Relaxed crystal structures

FeBrCl (Cmc21), relaxed in r2SCAN+U+rVV10:
{"group": "Cmc2_1", "cell": {"a": 3.641, "b": 6.449, "c": 12.042}, "sites": [["Fe", "4a", 0, 0.1639, 0], ["Br", "4a", 0, 0.1696, 0.3726], ["Cl", "4a", 0, 0.4993, 0.1109]]}

MgNiBr4 (C2/m), relaxed in r2SCAN+rVV10:
{"group": "C2/m", "cell": {"a": 12.594, "b": 3.729, "c": 6.46, "beta": 99.95}, "sites": [["Mg", "2a", 0, 0, 0], ["Ni", "2d", 0, 0.5, 0.5], ["Br", "4i", 0.116, 0, 0.3826], ["Br", "4i", 0.6196, 0, 0.8637]]}

Na2ReBr6 (P21/c), relaxed in r2SCAN+rVV10:
{"group": "P2_1/n", "cell": {"a": 6.789, "b": 7.206, "c": 10.004, "beta": 91.64}, "sites": [["Re", "2a", 0, 0, 0], ["Na", "4e", 0.5403, 0.0962, 0.2392], ["Br", "4e", 0.124, 0.9736, 0.2393], ["Br", "4e", 0.3012, 0.1866, 0.943], ["Br", "4e", 0.825, 0.2974, 0.0556]]}

NiSnBr6 (P-31c), relaxed in r2SCAN+rVV10:
{"group": "P-31c", "cell": {"a": 6.493, "c": 12.38}, "sites": [["Ni", "2a", 0, 0, 0.25], ["Sn", "2c", "1/3", "2/3", 0.25], ["Br", "12i", 0.0111, 0.3242, 0.1299]]}
